Relaxed structures: I4/mmm TiH2(101) on Pmc21 AlGaN2(010) [wurtzite (10-10)]

2 cells of TiH2(101) on 1 of AlGaN2(010), with [010] along [100]; the film is strained by −1.6% and −3.1% in the plane and +2.3% along its normal. The learned potential PET-MAD placed the film on the substrate, for up to three pairs of terminations. DFT then relaxed up to 6 Å on each side of the interface, with the rest of the substrate held and the rest of the film rigid, and the same atoms of each slab alone.

The interface (8 Al, 8 Ga, 16 H, 16 N and 8 Ti atoms), relaxed in r2SCAN+rVV10:
56
Lattice="3.1415 0 0 0 5.0877 0 0 0 44.8" pbc="T T F"
N 0 1.965 7.108
Ga 3.141 0.17 7.322
Al 1.572 2.531 7.871
N 1.571 4.422 7.977
N 1.57 1.895 9.712
Al 1.571 0.012 9.796
Ga 3.141 2.53 10.64
N 3.141 4.499 10.622
Ga 0 0.002 12.48
N 0 1.963 12.509
Al 1.571 2.544 13.381
N 1.571 4.433 13.418
N 1.571 1.889 15.146
Al 1.571 0 15.183
Ga 0 2.546 16.084
N 0 4.507 16.055
Ga 0 0.002 17.915
N 0 1.963 17.944
Al 1.571 2.544 18.816
N 1.571 4.433 18.853
Al 1.571 0 20.618
N 1.571 1.889 20.581
Ga 0 2.546 21.519
N 0 4.507 21.49
Ga 0 0.004 23.347
N 0 1.964 23.379
Al 1.571 2.556 24.243
N 1.571 4.442 24.268
N 1.571 1.878 26.023
Al 1.571 5.079 26.056
Ga 0.001 2.577 26.914
N 0.001 4.497 26.859
H 0.001 1.093 28.546
H 1.572 3.52 28.5
Ti 0.001 4.391 28.965
Ti 1.572 1.865 29.221
H 1.572 0.09 29.767
H 0.001 2.705 29.895
H 1.572 1.862 31.095
H 0.002 4.417 31.06
Ti 1.573 0.119 31.76
Ti 0.002 2.695 31.777
H 0.002 0.933 32.453
H 1.573 3.475 32.467
H 1.574 0.083 33.709
H 0.004 2.627 33.709
Ti 0.002 0.872 34.388
Ti 1.573 3.416 34.388
H 1.574 1.665 35.093
H 0.003 4.209 35.093
H 0.002 0.798 36.302
H 1.573 3.342 36.302
Ti 1.575 1.591 36.942
Ti 0.004 4.135 36.942
H 0.003 2.409 37.758
H 1.574 4.953 37.758

The strained slab of I4/mmm TiH2(101) alone (16 H and 8 Ti atoms), relaxed in r2SCAN+rVV10:
24
Lattice="3.1415 0 0 0 5.0877 0 0 0 22.4" pbc="T T F"
H 3.14 1.173 6.388
H 1.57 3.717 6.388
Ti 1.57 1.994 7.268
Ti 3.141 4.537 7.268
H 1.571 0.244 7.915
H 0 2.788 7.915
H 1.574 1.924 9.155
H 0.003 4.468 9.155
Ti 1.575 0.177 9.882
Ti 0.005 2.721 9.882
H 0.005 0.969 10.567
H 1.576 3.513 10.567
H 1.582 0.079 11.811
H 0.011 2.623 11.811
Ti 0.009 0.868 12.49
Ti 1.58 3.412 12.49
H 1.581 1.661 13.194
H 0.01 4.205 13.194
H 0.009 0.794 14.404
H 1.58 3.338 14.404
Ti 1.582 1.587 15.044
Ti 0.011 4.13 15.044
H 0.01 2.405 15.859
H 1.581 4.949 15.859
